Relaxed surfaces of Nb3Mo4 (R-3m)

Miller indices refer to the conventional cell with roughly a = 4.5 Å, c = 19.4 Å. A slab's termination, or an adsorbate's site, needn't be the most stable one. Unless it was free, the lattice is the bulk crystal's, which may come from another functional.

A (0001) slab (8 Mo and 6 Nb atoms), relaxed in r2SCAN with the first 6 atoms held:
14
Lattice="4.5171 0 0 -2.2585 3.9119 0 0 0 26.8643" pbc="T T F"
Nb 0 2.608 11.076
Mo 2.259 1.304 12.048
Nb 0 0 12.915
Mo 0 2.608 13.949
Mo 2.259 1.304 14.762
Nb 0 0 15.795
Mo 0 0 7.643
Mo 0 2.608 8.325
Nb 2.259 1.304 9.151
Mo 0 0 10.102
Mo 0 2.608 16.674
Nb 2.259 1.304 17.689
Mo 0 0 18.486
Nb 0 2.608 19.284

A (10-17) slab (20 Mo and 15 Nb atoms), relaxed in r2SCAN:
35
Lattice="4.5171 0 0 -2.2585 11.2398 0 0 0 24.0118" pbc="T T F"
Nb 0 4.888 7.436
Nb 2.259 0.016 7.495
Mo 0.001 1.712 7.521
Mo 2.258 6.409 7.544
Nb 0 8.057 7.49
Mo 2.259 9.675 7.503
Mo 2.259 3.183 7.599
Mo 2.259 1.614 9.706
Nb 0 3.19 9.747
Mo 2.259 4.851 9.671
Nb 2.258 8.044 9.693
Mo 0 9.611 9.745
Nb 2.259 11.231 9.716
Mo 0 6.381 9.756
Mo 0 1.546 12.038
Nb 2.259 3.177 12.006
Mo 0 4.807 11.974
Nb 2.259 6.37 12.028
Mo 0 8.036 11.958
Nb 0 11.224 11.984
Mo 2.259 9.557 12.054
Mo 2.258 1.502 14.341
Nb 0 3.164 14.265
Mo 2.258 4.74 14.306
Nb 0 6.363 14.296
Mo 2.259 7.982 14.266
Nb 0 9.549 14.319
Mo 2.259 11.212 14.256
Mo 2.259 3.171 16.413
Mo -0.001 4.642 16.491
Nb 2.258 6.338 16.516
Mo 0 7.918 16.509
Nb 2.258 9.536 16.522
Mo 0 11.184 16.468
Nb 0 1.466 16.576

A (11-20) slab (20 Mo and 15 Nb atoms), relaxed in r2SCAN:
35
Lattice="7.0583 0 0 -2.8907 7.2701 0 0 0 23.8141" pbc="T T F"
Nb 0 0 7.443
Nb 0.725 3.093 7.418
Nb 3.442 4.177 7.418
Mo 2.685 1.075 7.516
Mo 5.166 2.05 7.475
Mo -0.999 5.22 7.475
Mo 1.483 6.196 7.516
Mo 0.407 1.574 9.634
Mo 2.949 2.583 9.637
Nb -1.445 3.635 9.644
Mo 1.218 4.687 9.637
Mo 3.761 5.697 9.634
Nb 4.864 0.526 9.656
Nb -0.697 6.744 9.656
Nb 0 0 11.907
Mo 2.664 1.067 11.907
Mo 5.188 2.066 11.907
Nb 0.746 3.098 11.907
Nb 3.422 4.172 11.907
Mo -1.02 5.204 11.907
Mo 1.503 6.203 11.907
Nb 4.864 0.526 14.159
Mo 0.407 1.574 14.18
Mo 2.949 2.583 14.177
Nb -1.445 3.635 14.17
Mo 1.218 4.687 14.177
Mo 3.761 5.697 14.18
Nb -0.697 6.744 14.159
Mo 2.685 1.075 16.298
Mo 5.166 2.05 16.339
Mo -0.999 5.22 16.339
Mo 1.483 6.196 16.298
Nb 0 0 16.371
Nb 0.725 3.093 16.396
Nb 3.442 4.177 16.396

A (10-11) slab (16 Mo and 12 Nb atoms), relaxed in r2SCAN:
28
Lattice="4.5171 0 0 -2.2585 6.6872 0 0 0 29.5657" pbc="T T F"
Nb 2.259 1.53 7.624
Mo 0 5.446 8.118
Mo 0 2.766 8.598
Nb 2.259 6.663 9.021
Mo 2.259 3.842 9.521
Mo 2.259 1.184 10.118
Nb 0 5.137 10.648
Nb 0 2.324 11.223
Mo 2.259 6.235 11.766
Mo 2.259 3.582 12.314
Nb 2.259 0.763 12.873
Mo 0 4.629 13.433
Mo 0 1.969 13.961
Nb 2.259 5.906 14.5
Nb 2.259 3.07 15.065
Mo 2.259 0.319 15.605
Mo 0 4.346 16.133
Nb 0 1.525 16.693
Mo 2.259 5.394 17.252
Mo 2.259 2.74 17.8
Nb 0 6.652 18.343
Nb 0 3.838 18.918
Mo 0 1.104 19.448
Mo 2.259 5.133 20.044
Nb 2.259 2.312 20.544
Mo 0 6.21 20.968
Mo 0 3.53 21.447
Nb 0 0.758 21.942

A (10-14) slab (16 Mo and 12 Nb atoms), relaxed in r2SCAN:
28
Lattice="4.5171 0 0 0 8.38 0 0 0 26.5124" pbc="T T F"
Mo 0 4.852 7.694
Nb 2.259 6.451 7.898
Mo 0 7.878 8.343
Nb 2.259 1.076 8.67
Mo 0 2.633 9.108
Nb 2.259 4.103 9.491
Mo 0 5.746 9.956
Mo 2.259 7.213 10.45
Nb 0 0.46 10.819
Mo 2.259 1.938 11.297
Nb 0 3.518 11.732
Mo 2.259 5.082 12.134
Nb 0 6.572 12.644
Mo 2.259 8.206 13.012
Mo 0 1.25 13.501
Nb 2.259 2.884 13.868
Mo 0 4.374 14.379
Nb 2.259 5.938 14.781
Mo 0 7.517 15.216
Nb 2.259 0.616 15.693
Mo 0 2.242 16.062
Mo 2.259 3.709 16.556
Nb 0 5.353 17.022
Mo 2.259 6.822 17.405
Nb 0 0 17.842
Mo 2.259 1.577 18.17
Nb 0 3.005 18.615
Mo 2.259 4.604 18.818

A (1 0 -1 10) slab (24 Mo and 18 Nb atoms), relaxed in r2SCAN with the first 16 atoms held:
42
Lattice="4.5171 0 0 0 14.5962 0 0 0 24.9896" pbc="T T F"
Mo 2.259 12.393 10.568
Nb 0 10.763 10.906
Mo 2.259 9.209 11.094
Nb 0 7.607 11.377
Mo 2.259 6.005 11.66
Nb 0 4.45 11.849
Mo 2.259 2.821 12.186
Mo 0 1.291 12.326
Nb 2.259 14.258 12.663
Mo 0 12.703 12.852
Nb 2.259 11.102 13.135
Mo 0 9.5 13.418
Nb 2.259 7.945 13.607
Mo 0 6.316 13.944
Mo 2.259 4.786 14.084
Nb 0 3.156 14.421
Nb 0 3.659 7.587
Mo 2.259 2.133 7.747
Nb 0 0.584 7.943
Mo 2.259 13.545 8.237
Nb 0 12.046 8.358
Mo 2.259 10.403 8.786
Mo 0 8.935 8.936
Nb 2.259 7.282 9.138
Mo 0 5.721 9.387
Nb 2.259 4.142 9.587
Mo 0 2.519 9.911
Nb 2.259 0.955 10.106
Mo 0 13.91 10.418
Mo 2.259 1.608 14.616
Nb 0 0.002 14.893
Mo 2.259 12.997 15.151
Nb 0 11.39 15.439
Mo 2.259 9.801 15.638
Mo 0 8.291 15.746
Nb 2.259 6.655 16.149
Mo 0 5.124 16.271
Nb 2.259 3.536 16.586
Mo 0 1.948 16.826
Nb 2.259 0.38 17.077
Mo 0 13.354 17.256
Mo 2.259 11.923 17.359

A (21-37) slab (32 Mo and 24 Nb atoms), relaxed in r2SCAN:
56
Lattice="9.5198 0 0 -2.0183 9.3034 0 0 0 23.9978" pbc="T T F"
Nb 7.877 2.315 7.536
Nb 2.698 1.006 7.568
Mo 3.498 3.721 7.591
Nb 4.237 6.347 7.581
Mo -0.01 7.695 7.62
Mo 4.99 9.123 7.617
Mo -0.954 5.065 7.675
Mo 5.187 1.258 8.728
Mo 0.744 2.638 8.735
Nb 5.888 3.993 8.717
Nb 1.572 5.261 8.684
Mo 6.727 6.61 8.712
Nb -2.015 9.294 8.693
Mo 2.301 7.987 8.772
Mo 2.454 0.243 10.021
Nb 3.213 2.9 10.011
Mo 8.397 4.201 9.996
Mo 3.971 5.582 10.033
Nb -0.387 6.915 10.038
Nb 4.821 8.214 10.007
Mo 7.548 1.616 10.053
Nb 0.507 1.781 11.313
Mo 5.672 3.103 11.324
Nb 6.432 5.78 11.339
Mo 2.102 7.079 11.316
Nb 4.844 0.485 11.365
Mo 1.235 4.488 11.35
Mo 7.193 8.465 11.353
Mo 7.338 0.662 12.648
Nb 3.73 4.665 12.633
Mo -0.638 5.988 12.645
Mo 2.901 2.047 12.674
Nb 8.066 3.369 12.685
Mo 4.453 7.374 12.682
Nb 0.123 8.673 12.659
Mo 1.026 3.534 13.945
Mo 0.176 0.948 14.002
Nb 5.36 2.249 13.986
Mo 6.12 4.907 13.977
Nb 1.734 6.239 13.99
Nb 6.942 7.538 13.96
Mo 2.584 8.871 13.965
Mo 4.253 6.466 15.226
Nb 2.685 1.157 15.281
Mo 7.829 2.512 15.263
Mo 3.386 3.892 15.27
Nb -0.95 5.159 15.305
Mo -0.172 7.843 15.285
Nb 4.983 9.192 15.314
Mo 0.008 0.085 16.323
Mo 5.076 1.428 16.407
Nb 5.875 4.144 16.43
Mo 1.565 5.33 16.381
Mo 6.565 6.759 16.378
Nb 2.318 8.106 16.417
Nb 0.696 2.834 16.462

A (01-12) slab (32 Mo and 24 Nb atoms), relaxed in r2SCAN:
56
Lattice="7.0583 0 0 0 9.0341 0 0 0 29.3203" pbc="T T F"
Nb 0.059 0 7.606
Nb 4.892 2.213 8.052
Nb 4.892 6.821 8.052
Mo 2.628 0 8.6
Mo 2.786 4.517 8.626
Mo 0.377 2.189 8.953
Mo 0.377 6.845 8.953
Mo 5.176 4.517 9.425
Mo 5.217 0 9.468
Mo 2.974 2.268 9.941
Mo 2.974 6.766 9.941
Nb 0.741 4.517 10.417
Nb 0.762 0 10.536
Nb 5.616 2.27 11.037
Nb 5.616 6.764 11.037
Nb 3.43 0 11.583
Nb 3.409 4.517 11.558
Mo 1.228 2.27 12.096
Mo 1.228 6.764 12.096
Mo 6.038 0 12.624
Mo 6.043 4.517 12.588
Mo 3.747 2.259 13.09
Mo 3.747 6.775 13.09
Mo 1.497 0 13.619
Mo 1.493 4.517 13.579
Nb 6.358 2.265 14.129
Nb 6.358 6.77 14.129
Nb 4.172 0 14.667
Nb 4.164 4.517 14.654
Nb 1.977 2.252 15.191
Nb 1.977 6.782 15.191
Mo 6.842 0 15.742
Mo 6.838 4.517 15.701
Mo 4.588 2.258 16.23
Mo 4.588 6.776 16.23
Mo 2.292 0 16.733
Mo 2.297 4.517 16.697
Mo 0.049 2.247 17.225
Mo 0.049 6.787 17.225
Nb 4.905 4.517 17.738
Nb 4.926 0 17.762
Nb 2.719 2.247 18.283
Nb 2.719 6.787 18.283
Nb 0.515 4.517 18.784
Nb 0.536 0 18.903
Mo 5.361 2.249 19.379
Mo 5.361 6.785 19.379
Mo 3.159 0 19.896
Mo 3.118 4.517 19.853
Mo 0.899 2.328 20.367
Mo 0.899 6.706 20.367
Mo 5.549 0 20.694
Mo 5.708 4.517 20.72
Nb 3.443 2.304 21.268
Nb 3.443 6.73 21.268
Nb 1.217 4.517 21.714

A (10-10) slab (32 Mo and 24 Nb atoms), relaxed in r2SCAN:
56
Lattice="4.5171 0 0 0 19.6766 0 0 0 23.9077" pbc="T T F"
Nb 0 8.325 7.535
Nb 0 11.193 7.535
Nb 0 19.622 7.534
Mo 0 2.838 7.609
Mo 0 5.471 7.572
Mo 0 14.031 7.574
Mo 0 16.704 7.601
Mo 2.259 0.943 8.689
Mo 2.259 3.68 8.7
Nb 2.259 6.515 8.679
Mo 2.259 9.4 8.722
Mo 2.259 12.103 8.694
Nb 2.259 14.922 8.667
Nb 2.259 17.798 8.668
Nb 0 1.859 9.985
Nb 0 4.733 10.003
Mo 0 7.536 9.975
Mo 0 10.258 9.983
Nb 0 13.128 9.98
Mo 0 15.988 9.978
Mo 0 18.727 9.968
Mo 2.259 2.874 11.296
Mo 2.259 5.597 11.295
Nb 2.259 8.395 11.313
Nb 2.259 11.276 11.297
Mo 2.259 14.093 11.288
Mo 2.259 16.799 11.292
Nb 2.259 19.671 11.293
Mo 0 0.962 12.613
Mo 0 3.685 12.612
Nb 0 6.565 12.615
Mo 0 9.436 12.615
Mo 0 12.142 12.619
Nb 0 14.959 12.611
Nb 0 17.841 12.595
Nb 2.259 1.826 13.904
Nb 2.259 4.7 13.923
Mo 2.259 7.509 13.94
Mo 2.259 10.248 13.93
Nb 2.259 13.108 13.927
Mo 2.259 15.977 13.925
Mo 2.259 18.7 13.933
Nb 0 0.044 15.228
Mo 0 2.879 15.208
Mo 0 5.616 15.218
Nb 0 8.437 15.24
Nb 0 11.313 15.24
Mo 0 14.132 15.214
Mo 0 16.835 15.185
Mo 2.259 1.088 16.336
Mo 2.259 3.72 16.299
Mo 2.259 9.532 16.306
Mo 2.259 12.204 16.333
Nb 2.259 6.613 16.373
Nb 2.259 15.043 16.373
Nb 2.259 17.911 16.373

A (0 1 -1 14) slab (32 Mo and 24 Nb atoms), relaxed in r2SCAN:
56
Lattice="4.5171 0 0 0 19.3979 0 0 0 24.1557" pbc="T T F"
Nb 0 0.215 7.558
Mo 0 5.731 7.644
Nb 0 8.576 7.623
Mo 0 11.302 7.633
Nb 0 14.104 7.641
Mo 0 3.044 7.717
Mo 0 16.956 7.651
Mo 2.259 2.044 8.745
Nb 2.259 15.934 8.723
Nb 2.259 4.828 8.778
Mo 2.259 7.598 8.771
Nb 2.259 10.362 8.784
Mo 2.259 13.159 8.812
Mo 2.259 18.712 8.82
Mo 0 17.725 10.032
Nb 0 1.107 10.118
Mo 0 3.863 10.078
Nb 0 6.648 10.089
Mo 0 9.425 10.124
Nb 0 12.184 10.059
Mo 0 14.988 10.111
Mo 2.259 14.051 11.343
Mo 2.259 0.201 11.386
Nb 2.259 2.979 11.418
Nb 2.259 8.501 11.401
Nb 2.259 16.844 11.428
Mo 2.259 5.752 11.456
Mo 2.259 11.308 11.477
Nb 0 4.816 12.728
Mo 0 10.351 12.678
Mo 0 15.908 12.7
Nb 0 18.68 12.737
Mo 0 2.061 12.769
Mo 0 7.609 12.813
Nb 0 13.159 12.755
Nb 2.259 1.155 14.038
Mo 2.259 6.672 14.045
Mo 2.259 12.234 14.032
Mo 2.259 3.935 14.124
Nb 2.259 9.475 14.097
Nb 2.259 15.012 14.067
Mo 2.259 17.797 14.078
Mo 0 2.947 15.336
Mo 0 8.5 15.344
Mo 0 0.217 15.411
Nb 0 5.726 15.433
Nb 0 11.298 15.372
Mo 0 14.062 15.384
Nb 0 16.831 15.378
Mo 2.259 18.616 16.439
Mo 2.259 4.704 16.505
Nb 2.259 7.556 16.515
Mo 2.259 10.358 16.523
Nb 2.259 13.084 16.532
Mo 2.259 15.929 16.512
Nb 2.259 2.046 16.598

A (02-21) slab (24 Mo and 18 Nb atoms), relaxed in r2SCAN:
42
Lattice="4.5171 0 0 -2.2585 13.1824 0 0 0 26.1733" pbc="T T F"
Nb 0.001 11.192 7.585
Mo 2.258 0.724 7.843
Mo 2.261 3.399 8.154
Nb 2.261 6.373 8.323
Mo 2.257 9.215 8.648
Mo 2.259 11.923 8.808
Nb 0.001 1.538 9.022
Nb 0.001 4.401 9.3
Mo 0.001 7.201 9.568
Mo 0 9.941 9.846
Nb 0.001 12.803 10.189
Mo 2.26 2.47 10.442
Mo 2.259 5.204 10.673
Nb 2.259 7.961 10.986
Nb 2.259 10.824 11.298
Mo 0.001 0.453 11.581
Mo 0 3.149 11.822
Nb 0 6.009 12.103
Mo 0 8.866 12.409
Mo 0 11.564 12.684
Nb 2.258 1.174 12.972
Nb 2.259 4.063 13.202
Mo 2.259 6.856 13.489
Mo 2.258 9.553 13.764
Nb 2.258 12.41 14.07
Mo 0 2.088 14.351
Mo -0.001 4.783 14.593
Nb 0 7.595 14.875
Nb 0 10.458 15.188
Mo 2.258 0.033 15.5
Mo 2.257 2.767 15.731
Nb 2.258 5.616 15.984
Mo 2.258 8.478 16.327
Mo 2.258 11.218 16.606
Nb -0.001 0.836 16.873
Nb -0.001 3.699 17.151
Mo -0.001 6.496 17.365
Mo 0.001 9.204 17.525
Nb -0.003 12.046 17.85
Mo 2.256 1.838 18.019
Mo 2.259 4.512 18.331
Nb 2.257 7.227 18.588

A (11-23) slab (20 Mo and 15 Nb atoms), relaxed in r2SCAN with the first 13 atoms held:
35
Lattice="7.0583 0 0 1.4454 7.6891 0 0 0 25.1209" pbc="T T F"
Nb 7.804 6.494 10.723
Mo 1.224 3.75 11.06
Mo 1.498 1.045 11.324
Nb 3.422 5.991 11.661
Mo 3.746 3.276 11.943
Nb 4.168 0.543 12.26
Mo 6.035 5.5 12.577
Nb 6.359 2.785 12.859
Mo 6.837 0.042 13.195
Mo 1.498 5.026 13.46
Nb 1.976 2.282 13.796
Mo 3.746 7.257 14.079
Nb 4.168 4.524 14.395
Nb 4.911 5.69 7.614
Mo 5.299 3.029 7.875
Nb 5.676 0.312 8.113
Mo 7.475 5.287 8.382
Nb 0.734 2.57 8.581
Mo 2.645 7.489 8.976
Mo 2.942 4.785 9.203
Nb 3.412 2.025 9.484
Mo 5.191 6.971 9.803
Nb 5.617 4.226 10.157
Mo 6.036 1.515 10.448
Mo 4.571 1.816 14.697
Nb 6.371 6.789 14.953
Mo 6.851 4.031 15.335
Mo 7.109 1.301 15.592
Nb 1.992 6.24 15.974
Mo 2.328 3.497 16.21
Nb 2.728 0.809 16.504
Mo 4.662 5.709 16.766
Nb 4.902 3.03 17.03
Mo 5.344 0.266 17.207
Mo 7.02 5.352 17.482

A (01-15) slab (16 Mo and 12 Nb atoms), relaxed in r2SCAN:
28
Lattice="4.5171 0 0 2.2585 9.248 0 0 0 25.431" pbc="T T F"
Mo 2.26 0.972 7.582
Mo 4.515 2.731 7.956
Nb 2.26 5.278 8.273
Nb 4.518 7.554 8.597
Nb 4.517 0.441 8.934
Mo 2.258 2.699 9.343
Mo 4.518 4.965 9.678
Mo 2.259 7.218 10.114
Mo 2.259 0.249 10.586
Nb 4.517 2.478 10.988
Nb 2.259 4.715 11.324
Nb 4.517 6.921 11.675
Mo 2.259 9.15 12.088
Mo 2.259 2.169 12.503
Mo 4.517 4.486 12.928
Mo 2.258 6.754 13.343
Nb 4.517 8.983 13.756
Nb 4.517 1.941 14.107
Nb 2.259 4.178 14.443
Mo 4.517 6.407 14.845
Mo 2.258 8.686 15.317
Mo 2.258 1.691 15.753
Mo 4.517 3.957 16.088
Nb 2.258 6.215 16.497
Nb 4.517 8.35 16.834
Nb 4.516 1.378 17.158
Mo 2.261 3.925 17.475
Mo 4.516 5.683 17.849

A (11-26) slab (24 Mo and 18 Nb atoms), relaxed in r2SCAN with the first 16 atoms held:
42
Lattice="7.8238 0 0 2.6079 7.9638 0 0 0 25.6194" pbc="T T F"
Mo 9.128 4.594 10.789
Mo 5.216 1.079 11.11
Nb 3.912 5.445 11.375
Nb 7.824 1.793 11.602
Mo 6.52 6.159 11.867
Mo 2.608 2.644 12.188
Nb 9.128 6.96 12.419
Mo 5.216 3.313 12.649
Mo 3.912 7.761 12.97
Nb 7.824 4.164 13.235
Nb 3.912 0.512 13.462
Mo 2.608 4.878 13.727
Mo 6.52 1.363 14.048
Nb 5.216 5.679 14.279
Mo 1.304 2.032 14.509
Mo 7.824 6.48 14.83
Mo 5.307 3.657 7.627
Nb 1.38 0.025 7.818
Nb 7.714 4.297 7.954
Mo 3.804 0.763 8.264
Mo 2.552 5.192 8.647
Nb 6.498 1.579 8.709
Mo 5.221 5.865 8.974
Mo 1.257 2.338 9.229
Nb 7.799 6.721 9.463
Nb 3.913 3.065 9.718
Mo 2.628 7.444 9.972
Mo 6.545 3.925 10.348
Nb 2.623 0.276 10.569
Nb 3.9 2.886 15.077
Nb 2.59 7.19 15.3
Mo 6.512 3.599 15.624
Mo 2.605 0.078 15.917
Nb 9.155 4.418 16.208
Mo 5.256 0.762 16.381
Mo 3.939 5.189 16.674
Nb 7.888 1.623 16.953
Nb 6.578 5.951 17.125
Mo 2.704 2.296 17.327
Mo 9.257 6.84 17.574
Nb 5.19 3.083 17.805
Mo 3.902 7.482 17.977

A (01-18) slab (40 Mo and 30 Nb atoms), relaxed in r2SCAN:
70
Lattice="9.0341 0 0 0 12.3223 0 0 0 25.191" pbc="T T F"
Nb 9.031 0.012 7.666
Mo 2.263 4.778 7.98
Mo 6.768 4.775 7.98
Mo 4.512 9.581 8.146
Mo 0.002 9.696 8.121
Nb 2.271 2.122 8.344
Nb 6.758 2.136 8.349
Nb 4.513 7.036 8.629
Nb 0.005 7.02 8.654
Mo 6.828 11.814 8.941
Mo 2.202 11.803 8.953
Mo 0.002 4.198 9.165
Mo 4.514 4.19 9.164
Nb 6.761 9.049 9.446
Nb 2.272 9.043 9.46
Mo 0.001 1.537 9.823
Mo 4.514 1.56 9.795
Mo 2.258 6.284 10.003
Mo 6.776 6.284 9.998
Nb 4.516 11.09 10.274
Nb 0.001 11.071 10.384
Nb 2.257 3.588 10.726
Nb 6.775 3.592 10.732
Mo 0.002 8.408 10.978
Mo 4.516 8.424 10.983
Mo 2.262 0.848 11.207
Mo 6.769 0.851 11.208
Nb 0.003 5.711 11.535
Nb 4.514 5.714 11.543
Mo 2.267 10.531 11.921
Mo 6.764 10.546 11.889
Mo 4.517 2.979 12.133
Mo 9.033 2.968 12.147
Nb 2.26 7.784 12.445
Nb 6.775 7.787 12.411
Nb 4.516 0.302 12.746
Nb 0 0.299 12.78
Mo 6.777 5.118 13.044
Mo 2.259 5.107 13.058
Mo 0.012 9.862 13.302
Mo 4.509 9.877 13.27
Nb 2.262 2.372 13.648
Nb 6.773 2.375 13.656
Mo 0.006 7.235 13.983
Mo 4.514 7.238 13.984
Mo 2.26 11.985 14.208
Mo 6.774 12 14.213
Nb 0.001 4.494 14.459
Nb 4.518 4.498 14.465
Nb 6.775 9.337 14.807
Nb 2.26 9.318 14.917
Mo -0.001 1.802 15.193
Mo 4.518 1.802 15.188
Mo 2.262 6.526 15.396
Mo 6.775 6.549 15.368
Nb 0.014 11.359 15.745
Nb 4.503 11.365 15.731
Mo 2.262 3.897 16.027
Mo 6.773 3.888 16.026
Mo 4.574 8.605 16.238
Mo 8.982 8.595 16.25
Nb 6.771 1.066 16.537
Nb 2.263 1.05 16.562
Nb 0.017 5.951 16.842
Nb 4.504 5.964 16.847
Mo 2.263 10.828 17.045
Mo 6.773 10.712 17.07
Mo 0.007 3.311 17.211
Mo 4.513 3.308 17.211
Nb 6.779 8.074 17.525

A (02-27) slab (28 Mo and 21 Nb atoms), relaxed in r2SCAN with the first 28 atoms held:
49
Lattice="4.5171 0 0 2.2585 15.9809 0 0 0 25.9989" pbc="T T F"
Nb 4.517 0.02 10.581
Mo 2.259 2.281 10.566
Mo 4.517 4.585 10.581
Mo 2.259 6.927 10.621
Mo 4.517 9.232 10.636
Nb 2.259 11.492 10.621
Nb 4.517 13.747 10.601
Mo 2.259 0.124 12.242
Nb 4.517 2.384 12.226
Nb 2.259 4.639 12.207
Nb 4.517 6.894 12.187
Mo 2.259 9.154 12.171
Mo 4.517 11.459 12.186
Mo 2.259 13.8 12.227
Mo 4.517 0.046 13.777
Mo 2.259 2.351 13.792
Mo 4.517 4.692 13.832
Mo 2.259 6.997 13.848
Nb 4.517 9.257 13.832
Nb 2.259 11.512 13.812
Nb 4.517 13.767 13.792
Nb 2.259 0.15 15.437
Nb 4.517 2.405 15.418
Nb 2.259 4.659 15.398
Mo 4.517 6.92 15.382
Mo 2.259 9.224 15.397
Mo 4.517 11.566 15.438
Mo 2.259 13.871 15.453
Nb 4.517 0.083 7.546
Mo 4.517 9.458 7.548
Nb 4.517 13.79 7.508
Mo 2.259 11.224 7.597
Mo 2.259 13.758 8.947
Mo 2.259 0.042 8.956
Nb 2.259 9.137 8.97
Mo 4.517 11.444 8.987
Mo 4.517 2.222 9.147
Nb 2.259 4.598 9.139
Nb 4.517 6.962 9.076
Mo 4.517 13.637 16.798
Mo 4.517 0.279 16.92
Nb 2.259 11.706 16.917
Nb 4.517 9.14 16.987
Mo 2.259 2.458 17.069
Mo 4.517 4.766 17.064
Nb 2.259 7.016 17.069
Mo 2.259 4.481 18.407
Mo 4.517 6.961 18.428
Nb 4.517 2.567 18.519
